Relaxed surfaces of CsSb24Ti17NbBa5 (Fmm2)

Miller indices refer to the conventional cell with roughly a = 5.9 Å, b = 10.2 Å, c = 79.0 Å. A slab's termination, or an adsorbate's site, needn't be the most stable one. Unless it was free, the lattice is the bulk crystal's, which may come from another functional.

A (001) slab (5 Ba, 1 Cs, 1 Nb, 24 Sb and 17 Ti atoms), relaxed in r2SCAN+rVV10 with the first 34 atoms held:
48
Lattice="5.8929 0 0 -2.9216 5.1176 0 0 0 53.2503" pbc="T T F"
Sb 2.991 1.685 13.833
Sb -0.02 3.433 13.833
Sb 0 0 15.442
Ti 1.486 2.559 16.012
Ti 2.946 0 16.061
Ti -1.461 2.559 16.061
Sb 2.927 1.722 18.24
Sb 0.044 3.396 18.24
Ba 0 0 18.965
Ba 1.486 2.559 21.637
Sb 4.448 0.839 22.38
Sb -1.477 4.279 22.38
Ti 0 0 24.605
Ti 2.946 0 24.567
Ti -1.461 2.559 24.567
Sb 1.486 2.559 25.143
Sb 4.405 0.864 26.795
Sb -1.434 4.254 26.795
Sb 1.486 2.559 28.447
Ti 0 0 28.985
Ti 2.946 0 29.022
Ti -1.461 2.559 29.022
Sb 4.448 0.839 31.21
Sb -1.477 4.279 31.21
Ba 1.486 2.559 31.952
Ba 0 0 34.618
Sb 2.932 1.719 35.356
Sb 0.039 3.399 35.356
Ti 2.946 0 37.546
Ti -1.461 2.559 37.546
Ti 1.486 2.559 37.577
Sb 0 0 38.122
Sb 2.966 1.7 39.77
Sb 0.006 3.418 39.77
Cs 0 0 7.906
Sb 2.986 1.688 9.371
Sb -0.015 3.43 9.371
Ti 2.946 0 11.589
Ti -1.461 2.559 11.589
Nb 1.486 2.559 11.602
Sb 0 0 12.049
Sb 0 0 41.431
Ti 2.946 0 41.991
Ti -1.461 2.559 41.991
Ti 1.486 2.559 41.983
Sb 2.952 1.707 44.192
Sb 0.019 3.41 44.192
Ba 0 0 44.906

A (113) slab (15 Ba, 3 Cs, 3 Nb, 72 Sb and 51 Ti atoms), relaxed in r2SCAN+rVV10 with the first 60 atoms held:
144
Lattice="5.8929 0 0 1.436 40.207 0 0 0 30.8641" pbc="T T F"
Ti 2.996 1.39 12.533
Ti 1.51 14.622 12.5
Ti 5.918 27.851 12.467
Sb 5.942 1.872 12.627
Sb 4.457 15.187 12.61
Sb 2.971 28.417 12.577
Sb 4.457 18.431 13.241
Sb 2.971 31.691 13.213
Sb 5.942 5.177 13.27
Ti 5.918 32.211 13.315
Ti 2.996 5.784 13.388
Ti 1.51 18.995 13.351
Sb 5.903 25.373 13.736
Sb 1.494 12.147 13.771
Sb 4.451 39.103 13.78
Ba 5.942 8.634 13.942
Ba 4.457 21.872 13.91
Ba 2.971 35.227 13.901
Sb 3.041 3.276 14.617
Sb 1.537 16.485 14.59
Sb 5.937 29.71 14.56
Ti 4.482 0.901 15.045
Ti 2.996 14.134 15.012
Ti 5.942 14.171 15.019
Ti 1.51 27.362 14.978
Ti 4.457 27.393 14.984
Nb 1.535 0.929 15.05
Sb 4.498 11.827 15.418
Sb 3.01 25.052 15.385
Sb 5.927 34.039 15.407
Sb 2.977 7.595 15.494
Sb 1.494 20.814 15.457
Sb 1.492 38.775 15.466
Ti 1.51 31.722 15.826
Ti 4.457 31.712 15.824
Ti 1.535 5.247 15.89
Ti 4.482 5.295 15.9
Ti 2.996 18.507 15.863
Ti 5.942 18.47 15.856
Sb 2.977 29.382 16.246
Sb 5.923 2.942 16.332
Sb 4.455 16.156 16.285
Ba 5.942 24 16.931
Cs 4.457 37.288 16.909
Ba 1.535 10.769 16.964
Sb 5.986 7.275 17.138
Sb 4.498 20.494 17.104
Sb 2.987 33.713 17.083
Ti 4.482 13.645 17.524
Ti 2.996 26.874 17.49
Ti 0.074 0.413 17.557
Sb 1.535 14.21 17.634
Sb 5.942 27.44 17.6
Sb 3.021 0.895 17.651
Sb 5.942 30.714 18.237
Sb 3.021 4.2 18.293
Sb 1.535 17.454 18.265
Ti 2.996 31.234 18.338
Ti 5.967 4.807 18.411
Ti 4.482 18.018 18.374
Sb 1.474 19.706 8.339
Sb 5.894 33.091 8.339
Sb 2.961 6.451 8.391
Ti 4.428 19.882 8.51
Ti 2.956 33.158 8.484
Ti 5.909 6.64 8.555
Sb 4.44 13.086 8.84
Ba 1.368 23.062 8.827
Sb 2.97 26.331 8.804
Ba 2.85 9.818 8.854
Sb 1.45 40.005 8.884
Ba 5.809 36.494 9.074
Sb 2.975 30.657 9.308
Sb 5.958 4.141 9.369
Sb 4.476 17.396 9.358
Sb 1.509 12.838 10.142
Sb 5.913 26.087 10.097
Ti 1.593 28.373 10.128
Ti 4.337 28.357 10.117
Ti 1.431 1.82 10.18
Nb 4.531 1.86 10.194
Ti 3.071 15.131 10.169
Ti 5.822 15.1 10.156
Sb 4.389 39.731 10.157
Sb 4.368 21.885 10.33
Sb 2.922 35.115 10.34
Sb 5.846 8.659 10.358
Ti 4.47 6.211 10.835
Ti 2.983 19.444 10.799
Ti 5.895 19.51 10.821
Ti 1.501 32.706 10.783
Ti 4.412 32.731 10.792
Ti 1.482 6.294 10.858
Sb 5.899 30.384 11.139
Sb 2.92 3.92 11.185
Sb 1.475 17.144 11.176
Ba 2.969 24.952 11.947
Ba 4.453 11.714 11.985
Sb 1.531 21.485 12.049
Cs 1.501 38.257 11.983
Sb 3.019 8.263 12.08
Sb 5.911 34.695 12.08
Sb 4.462 11.157 18.827
Sb 2.984 24.383 18.792
Ba 3.025 7.686 18.926
Ba 1.54 20.926 18.89
Ba 5.972 34.346 18.918
Sb 1.527 38.072 18.871
Sb 0.119 2.284 19.735
Sb 4.517 15.498 19.698
Sb 3.005 28.721 19.665
Ti 1.522 26.413 20.037
Ti 4.504 26.369 20.023
Ti 3.04 40.12 20.034
Ti 5.991 13.134 20.054
Ti 3.009 13.199 20.076
Nb 5.906 40.152 20.069
Sb 1.624 10.759 20.544
Sb 6.025 23.984 20.513
Sb 4.475 37.676 20.512
Sb 3.018 33.05 20.645
Ti 4.403 4.286 20.74
Ti 2.921 17.512 20.705
Ti 6.062 17.54 20.719
Sb 4.484 19.803 20.732
Ti 4.565 30.745 20.671
Ti 1.424 30.768 20.671
Ti 1.652 4.319 20.752
Sb 5.971 6.58 20.774
Sb 1.518 15.247 21.517
Sb 5.946 28.473 21.473
Sb 2.986 2.014 21.58
Sb 1.547 19.554 22.035
Ba 3.134 22.815 22.019
Sb 5.838 32.77 21.987
Sb 3.04 6.326 22.075
Ba 4.622 9.59 22.051
Ti 5.974 25.991 22.33
Ti 4.505 39.678 22.324
Ti 1.564 12.762 22.365
Sb 4.518 12.943 22.537
Sb 3.033 26.17 22.504
Sb 1.565 39.727 22.46
Cs 1.842 35.98 22.755

A (110) slab (20 Ba, 4 Cs, 4 Nb, 96 Sb and 68 Ti atoms), relaxed in r2SCAN+rVV10 with the first 78 atoms held:
192
Lattice="5.8929 0 0 0 78.9347 0 0 0 25.8045" pbc="T T F"
Cs 2.971 0.012 11.623
Ti 0.025 3.406 11.623
Sb 2.971 3.898 11.623
Sb 2.971 7.265 11.623
Ti 0.025 7.883 11.623
Ba 2.971 10.787 11.623
Ti 0.025 16.39 11.623
Ti 2.971 16.427 11.623
Ti 0.025 20.844 11.623
Ti 2.971 20.807 11.623
Ba 2.971 26.441 11.623
Ti 0.025 29.368 11.623
Sb 2.971 29.945 11.623
Sb 2.971 33.28 11.623
Ti 0.025 33.81 11.623
Ba 2.971 36.883 11.623
Ti 0.025 42.874 11.623
Nb 2.971 42.902 11.623
Ti 2.971 47.301 11.623
Ti 0.025 47.35 11.623
Ba 2.971 52.927 11.623
Ti 0.025 55.857 11.623
Sb 2.971 56.432 11.623
Sb 2.971 59.737 11.623
Ti 0.025 60.312 11.623
Ba 2.971 63.242 11.623
Ti 0.025 68.836 11.623
Ti 2.971 68.867 11.623
Ti 0.025 73.277 11.623
Ti 2.971 73.267 11.623
Sb 1.527 14.202 12.462
Sb 1.484 18.617 12.487
Sb 1.527 23.032 12.462
Sb 1.492 40.664 12.482
Sb 1.466 45.123 12.497
Sb 1.529 49.53 12.46
Sb 1.525 66.646 12.463
Sb 1.491 71.06 12.482
Sb 1.501 75.471 12.476
Sb 0.044 1.196 13.323
Sb 0.069 5.656 13.308
Sb 0.006 10.063 13.345
Sb 0.01 27.178 13.342
Sb 0.044 31.592 13.322
Sb 0.034 36.004 13.328
Sb 0.009 53.669 13.343
Sb 0.052 58.084 13.318
Sb 0.009 62.499 13.343
Ti 1.51 3.406 14.182
Nb 4.457 3.435 14.182
Ti 4.457 7.834 14.182
Ti 1.51 7.883 14.182
Ba 4.457 13.459 14.182
Ti 1.51 16.39 14.182
Sb 4.457 16.965 14.182
Sb 4.457 20.269 14.182
Ti 1.51 20.844 14.182
Ba 4.457 23.775 14.182
Ti 1.51 29.368 14.182
Ti 4.457 29.4 14.182
Ti 1.51 33.81 14.182
Ti 4.457 33.799 14.182
Cs 4.457 39.48 14.182
Ti 1.51 42.874 14.182
Sb 4.457 43.365 14.182
Sb 4.457 46.732 14.182
Ti 1.51 47.35 14.182
Ba 4.457 50.254 14.182
Ti 1.51 55.857 14.182
Ti 4.457 55.894 14.182
Ti 1.51 60.312 14.182
Ti 4.457 60.274 14.182
Ba 4.457 65.908 14.182
Ti 1.51 68.836 14.182
Sb 4.457 69.412 14.182
Sb 4.457 72.748 14.182
Ti 1.51 73.277 14.182
Ba 4.457 76.35 14.182
Sb 3.045 5.631 7.748
Sb 2.985 31.574 7.765
Sb 2.993 58.08 7.775
Sb 2.889 1.296 8.264
Sb 2.909 9.963 8.29
Sb 2.943 27.253 8.296
Sb 2.992 35.887 8.305
Sb 2.93 53.747 8.296
Sb 2.936 62.413 8.295
Cs 1.379 39.49 8.45
Ba 1.378 13.324 9.002
Ba 1.381 23.91 8.999
Ba 1.382 50.37 8.994
Ba 1.379 65.759 8.999
Nb 1.625 3.631 9.1
Ti 1.619 7.603 9.119
Ti 4.313 7.692 9.117
Ti 1.619 29.585 9.125
Ti 4.325 29.555 9.123
Ti 1.625 33.582 9.123
Ti 4.326 33.595 9.124
Ti 4.325 56.043 9.123
Ti 1.616 56.084 9.122
Ti 1.616 60.079 9.122
Ti 4.325 60.118 9.121
Ti 4.342 3.566 9.158
Sb 1.485 16.869 9.162
Sb 1.485 20.364 9.162
Sb 1.469 43.378 9.154
Sb 1.489 46.785 9.158
Sb 1.483 69.282 9.159
Sb 1.49 72.906 9.16
Ba 1.39 76.555 9.178
Ti 4.426 16.434 9.279
Ti 4.425 20.8 9.279
Ti 4.396 42.893 9.294
Ti 4.417 47.284 9.268
Ti 4.424 68.873 9.278
Ti 4.435 73.26 9.268
Sb 0.021 1.277 9.496
Sb 0.053 9.93 9.494
Sb 0.039 27.289 9.503
Sb 0.033 35.875 9.516
Sb 0.043 53.78 9.502
Sb 0.04 62.38 9.5
Sb 5.867 5.65 10.001
Sb 0.018 31.582 9.977
Sb 0.006 58.082 9.975
Sb 4.378 14.139 10.642
Sb 4.379 23.094 10.643
Sb 4.375 49.58 10.63
Sb 4.38 66.58 10.646
Sb 4.429 40.602 10.672
Sb 4.406 75.534 10.65
Sb 4.46 18.617 10.772
Sb 4.475 45.12 10.759
Sb 4.453 71.066 10.762
Sb 2.953 5.652 15.045
Sb 2.976 31.598 15.043
Sb 2.968 58.084 15.032
Sb 2.999 1.135 15.133
Sb 3.053 10.112 15.174
Sb 3.048 27.113 15.158
Sb 3.022 36.067 15.154
Sb 3.05 53.607 15.162
Sb 3.049 62.561 15.161
Sb 1.529 18.615 15.829
Sb 1.561 45.117 15.804
Sb 1.517 71.05 15.828
Sb 1.492 14.313 16.303
Sb 1.495 22.912 16.304
Sb 1.514 40.744 16.308
Sb 1.482 49.397 16.311
Sb 1.497 66.757 16.301
Sb 1.502 75.342 16.288
Ti 3.032 3.426 16.51
Ti 3.012 7.816 16.537
Ti 3.004 29.406 16.526
Ti 2.993 33.792 16.536
Ti 3.003 55.902 16.526
Ti 3.003 60.267 16.526
Sb 0.046 7.318 16.646
Sb 0.052 29.815 16.645
Sb 0.045 33.439 16.644
Ba 0.145 37.088 16.627
Ti 3.087 43.033 16.646
Sb 0.05 56.337 16.642
Sb 0.05 59.832 16.642
Sb 0.066 3.911 16.651
Ti 3.103 16.576 16.682
Ti 5.812 16.617 16.682
Ti 5.812 20.611 16.683
Ti 3.103 20.65 16.684
Nb 5.803 43.098 16.704
Ti 5.809 47.071 16.685
Ti 3.115 47.159 16.687
Ti 3.103 69.022 16.681
Ti 5.809 69.052 16.679
Ti 5.803 73.049 16.682
Ti 3.102 73.062 16.68
Ba 0.153 10.903 16.811
Ba 0.156 26.292 16.805
Ba 0.157 52.791 16.802
Ba 0.154 63.377 16.805
Cs 0.157 0.023 17.354
Sb 4.498 14.28 17.509
Sb 4.492 22.946 17.509
Sb 4.539 40.764 17.54
Sb 4.519 49.431 17.515
Sb 4.485 66.72 17.508
Sb 4.436 75.354 17.499
Sb 4.435 18.613 18.029
Sb 4.443 71.041 18.04
Sb 4.383 45.098 18.056

A (113) slab (15 Ba, 3 Cs, 3 Nb, 72 Sb and 51 Ti atoms), relaxed in r2SCAN+rVV10 with the first 60 atoms held:
144
Lattice="5.8929 0 0 1.436 40.207 0 0 0 31.098" pbc="T T F"
Cs 1.486 38.265 12.632
Ba 4.457 11.746 12.688
Ba 2.971 24.977 12.655
Sb 1.527 21.471 12.827
Sb 5.908 34.69 12.806
Sb 3.015 8.252 12.861
Ti 1.51 14.622 13.247
Ti 5.918 27.851 13.213
Ti 2.996 1.39 13.28
Sb 2.971 28.417 13.324
Sb 5.942 1.872 13.374
Sb 4.457 15.187 13.357
Sb 5.942 5.177 14.017
Sb 4.457 18.431 13.988
Sb 2.971 31.691 13.96
Ti 2.996 5.784 14.135
Ti 1.51 18.995 14.098
Ti 5.918 32.211 14.061
Sb 1.494 12.147 14.518
Sb 5.903 25.373 14.483
Sb 4.451 39.103 14.527
Ba 2.971 35.227 14.648
Ba 5.942 8.634 14.689
Ba 4.457 21.872 14.657
Sb 1.537 16.485 15.336
Sb 5.937 29.71 15.306
Sb 3.041 3.276 15.363
Ti 1.51 27.362 15.725
Ti 4.457 27.393 15.731
Nb 1.535 0.929 15.797
Ti 4.482 0.901 15.792
Ti 2.996 14.134 15.759
Ti 5.942 14.171 15.766
Sb 3.01 25.052 16.131
Sb 2.977 7.595 16.241
Sb 4.498 11.827 16.165
Sb 1.494 20.814 16.204
Sb 5.927 34.039 16.154
Sb 1.492 38.775 16.213
Ti 1.535 5.247 16.637
Ti 4.482 5.295 16.647
Ti 2.996 18.507 16.61
Ti 5.942 18.47 16.602
Ti 1.51 31.722 16.573
Ti 4.457 31.712 16.571
Sb 4.455 16.156 17.032
Sb 2.977 29.382 16.993
Sb 5.923 2.942 17.079
Ba 1.535 10.769 17.711
Ba 5.942 24 17.678
Cs 4.457 37.288 17.656
Sb 2.987 33.713 17.83
Sb 5.986 7.275 17.884
Sb 4.498 20.494 17.85
Ti 2.996 26.874 18.237
Ti 0.074 0.413 18.304
Ti 4.482 13.645 18.271
Sb 5.942 27.44 18.347
Sb 3.021 0.895 18.397
Sb 1.535 14.21 18.381
Ti 2.976 28.699 8.443
Sb 5.917 29.009 8.443
Ti 5.881 2.267 8.516
Sb 2.954 2.726 8.498
Ti 4.458 15.5 8.486
Sb 1.505 15.935 8.506
Sb 2.971 6.141 9.116
Sb 1.48 19.387 9.084
Sb 5.896 32.828 9.067
Ti 2.949 33.117 9.235
Ti 5.899 6.619 9.309
Ti 4.418 19.841 9.28
Sb 4.448 13.008 9.378
Sb 2.969 26.214 9.361
Sb 1.51 39.965 9.389
Ba 2.853 9.687 9.597
Ba 1.366 22.909 9.569
Ba 5.803 36.378 9.76
Sb 2.977 30.668 10.275
Sb 5.964 4.212 10.375
Sb 4.466 17.423 10.353
Ti 1.52 28.308 10.741
Ti 4.423 28.281 10.735
Ti 1.488 1.811 10.821
Nb 4.491 1.838 10.798
Ti 5.908 15.047 10.774
Ti 2.999 15.08 10.781
Sb 4.36 21.869 11.027
Sb 2.914 35.107 11.014
Sb 5.844 8.646 11.054
Sb 1.531 12.76 11.105
Sb 5.939 25.985 11.076
Sb 4.403 39.702 11.12
Ti 4.465 6.228 11.633
Ti 1.492 6.291 11.642
Ti 2.977 19.451 11.596
Ti 5.896 19.506 11.608
Ti 1.496 32.703 11.559
Ti 4.415 32.727 11.565
Sb 5.899 30.367 11.928
Sb 2.952 3.914 12.028
Sb 1.481 17.133 11.985
Sb 3.022 4.318 19.01
Sb 1.536 17.521 18.98
Sb 5.94 30.789 18.951
Ti 5.965 4.878 19.139
Ti 4.482 18.064 19.108
Ti 2.993 31.279 19.072
Ba 2.999 7.706 19.721
Ba 1.514 20.926 19.677
Sb 2.976 24.495 19.723
Ba 5.96 34.29 19.713
Sb 4.461 11.273 19.765
Sb 1.531 38.185 20.004
Sb 0.144 2.369 20.274
Sb 4.529 15.545 20.292
Sb 3.032 28.761 20.256
Ti 4.589 26.557 20.736
Ti 1.665 0.185 20.783
Nb 4.39 0.244 20.815
Ti 6.076 13.336 20.774
Ti 2.925 13.432 20.791
Ti 1.435 26.645 20.753
Sb 4.584 37.995 21.259
Sb 1.702 11.048 21.426
Sb 6.102 24.265 21.385
Ti 4.381 4.094 21.53
Ti 2.903 17.345 21.502
Ti 6.085 17.406 21.514
Sb 4.471 19.691 21.55
Ti 1.406 30.566 21.467
Ti 4.598 30.604 21.474
Sb 2.988 32.909 21.509
Ti 1.697 4.182 21.555
Sb 5.953 6.452 21.61
Sb 5.914 28.346 22.421
Sb 1.503 15.139 22.454
Sb 2.969 1.918 22.568
Ba 4.757 9.594 22.725
Ba 3.26 22.82 22.686
Sb 5.969 32.668 22.748
Sb 3.105 6.252 22.823
Sb 1.605 19.483 22.779
Cs 1.849 36.22 23.341

A (131) slab (20 Ba, 4 Cs, 4 Nb, 96 Sb and 68 Ti atoms), relaxed in r2SCAN+rVV10 with the first 92 atoms held:
192
Lattice="10.2354 0 0 -2.566 39.4948 0 0 0 30.28" pbc="T T F"
Sb 3.446 0.976 12.513
Sb 6.846 0.975 12.535
Cs -2.537 39.287 12.48
Ti 5.146 3.184 12.607
Sb 0.029 3.675 12.625
Sb 3.461 5.433 12.654
Sb 6.831 5.43 12.727
Sb 0.029 7.04 12.75
Ti 5.146 7.657 12.773
Sb 6.868 9.837 12.827
Sb 3.425 9.835 12.882
Ba 0.029 10.559 12.882
Ti 0.029 16.196 13.092
Ti 5.146 16.158 13.091
Ti 0.029 20.573 13.256
Ti 5.146 20.61 13.257
Ba 0.029 26.202 13.466
Sb 3.427 26.939 13.516
Sb 6.865 26.94 13.471
Ti 5.146 29.128 13.575
Sb 0.029 29.704 13.596
Sb 3.447 31.351 13.647
Sb 6.846 31.35 13.669
Sb 0.029 33.037 13.721
Ti 5.146 33.567 13.741
Sb 3.441 35.759 13.821
Sb 6.852 35.759 13.823
Ba 0.029 36.637 13.855
Ti 7.712 3.129 14.079
Nb 2.595 3.158 14.08
Ti 2.595 7.554 14.244
Ti 7.712 7.603 14.246
Ba 2.595 13.175 14.454
Sb -0.803 13.918 14.457
Sb 5.992 13.917 14.506
Ti 7.712 16.103 14.563
Sb 2.595 16.678 14.584
Sb 6.017 18.33 14.627
Sb -0.828 18.329 14.665
Sb 2.595 19.98 14.708
Ti 7.712 20.555 14.729
Sb -0.803 22.742 14.786
Sb 5.992 22.74 14.835
Ba 2.595 23.483 14.838
Ti 2.595 29.104 15.048
Ti 7.712 29.073 15.047
Ti 2.595 33.501 15.212
Ti 7.712 33.512 15.213
Cs 2.595 39.177 15.424
Sb 1.743 0.865 15.479
Sb 8.578 0.866 15.458
Ti 0.043 3.074 15.551
Sb 5.161 3.565 15.569
Sb 8.593 5.323 15.598
Sb 1.728 5.321 15.671
Sb 5.161 6.93 15.695
Ti 0.043 7.548 15.718
Sb 1.764 9.727 15.772
Sb 8.557 9.725 15.827
Ba 5.161 10.45 15.826
Ti 0.043 16.048 16.035
Ti 5.161 16.086 16.037
Ti 0.043 20.5 16.201
Ti 5.161 20.463 16.2
Ba 5.161 26.092 16.41
Sb 1.762 26.83 16.415
Sb -1.676 26.829 16.46
Ti 0.043 29.018 16.519
Sb 5.161 29.594 16.541
Sb -1.657 31.241 16.591
Sb 1.743 31.24 16.613
Sb 5.161 32.927 16.665
Ti 0.043 33.457 16.685
Sb -1.662 35.649 16.766
Sb 1.748 35.649 16.768
Ba 5.161 36.527 16.8
Ti 2.609 3.019 17.023
Nb 7.726 3.048 17.024
Ti 7.726 7.444 17.188
Ti 2.609 7.493 17.19
Ba 7.726 13.065 17.398
Sb 4.329 13.808 17.401
Sb 0.889 13.807 17.45
Ti 2.609 15.993 17.507
Sb 7.726 16.568 17.529
Sb 0.914 18.22 17.572
Sb 4.304 18.219 17.609
Sb 7.726 19.87 17.652
Ti 2.609 20.445 17.674
Sb 4.329 22.632 17.731
Sb 0.889 22.63 17.78
Ba 7.726 23.373 17.783
Ti 7.379 3.36 8.529
Ti 2.828 7.691 8.655
Cs 2.031 39.203 9.123
Sb 1.356 1.426 9.204
Sb 8.307 5.668 9.317
Sb 8.645 1.123 9.364
Ti 7.516 29.27 9.444
Ti 2.818 29.374 9.414
Sb 1.859 5.455 9.522
Sb 1.515 9.836 9.555
Sb 5.037 3.396 9.811
Ti -0.096 3.564 9.81
Ti -0.029 7.534 9.947
Sb 8.555 9.891 9.928
Sb 5.117 7.437 9.952
Ba 4.762 10.883 10.029
Sb 1.642 27.161 10.24
Sb -1.748 27.014 10.382
Sb -1.851 31.521 10.41
Ti -0.183 16.295 10.478
Sb 1.861 31.519 10.461
Ti 5.431 20.569 10.61
Ba 4.893 26.194 10.616
Sb 1.504 35.681 10.607
Ti -0.03 29.339 10.702
Sb -1.453 35.787 10.747
Sb 5.145 29.7 10.774
Sb 5.127 33.3 10.973
Ti 0.006 33.448 10.97
Ti 2.514 3.226 11.135
Nb 7.654 3.302 11.129
Ba 5.077 36.759 11.05
Sb 4.333 14.266 11.23
Ti 7.689 7.639 11.25
Ti 2.566 7.695 11.303
Sb 0.877 14.024 11.358
Sb 0.821 18.515 11.441
Sb 4.348 18.383 11.516
Sb 4.332 22.801 11.499
Ba 7.666 13.243 11.583
Ti 2.58 16.257 11.723
Sb 7.704 16.705 11.786
Sb 7.715 20.127 11.932
Ti 2.587 20.6 11.917
Sb 0.917 22.789 11.869
Ba 7.754 23.593 11.928
Ti 2.575 29.215 12.081
Ti 7.695 29.232 12.089
Ti 7.695 33.6 12.231
Ti 2.587 33.611 12.252
Ti 2.602 28.956 18.019
Ti 7.722 29.017 18.035
Ti 2.621 33.388 18.163
Ti 7.724 33.362 18.173
Ti 5.148 3.107 18.372
Sb 0.07 3.401 18.351
Sb 6.681 0.883 18.549
Sb 0.056 6.925 18.494
Sb 3.569 0.74 18.647
Ti 5.188 7.392 18.558
Ba 0.1 10.382 18.702
Cs 7.578 39.203 18.688
Sb 3.389 5.296 18.756
Sb 6.957 5.144 18.874
Sb 6.881 9.628 18.915
Sb 3.435 9.399 19.032
Ti 0.068 16.012 19.034
Ti 5.201 15.959 18.973
Ti 0.082 20.326 19.142
Ti 5.217 20.39 19.182
Ti 5.177 29.103 19.309
Sb 0.074 29.434 19.275
Ba 0.084 26.037 19.355
Sb 6.711 26.758 19.402
Sb 0.064 32.901 19.49
Ba 0.227 36.503 19.549
Nb 2.445 2.982 19.624
Ti 5.183 33.278 19.552
Ti 7.954 7.368 19.803
Sb 3.659 26.926 19.765
Sb 3.331 31.082 19.768
Sb 7.004 31.073 19.86
Sb 3.524 35.515 19.942
Sb 6.911 35.537 19.911
Ba 2.908 12.828 20.262
Sb -0.723 13.733 20.327
Ti 7.789 16.008 20.327
Sb 2.648 16.322 20.318
Sb 2.67 19.942 20.46
Ti 7.806 20.226 20.509
Sb 6.162 13.778 20.703
Sb 5.974 18.165 20.733
Ba 3.009 23.396 20.669
Sb -0.721 22.54 20.845
Ti 2.44 33.28 20.814
Ti 7.929 33.297 20.821
Sb -0.648 18.029 20.879
Sb 6.169 22.24 21.033
Ti 4.942 15.956 21.621
Ti 0.347 20.284 21.763
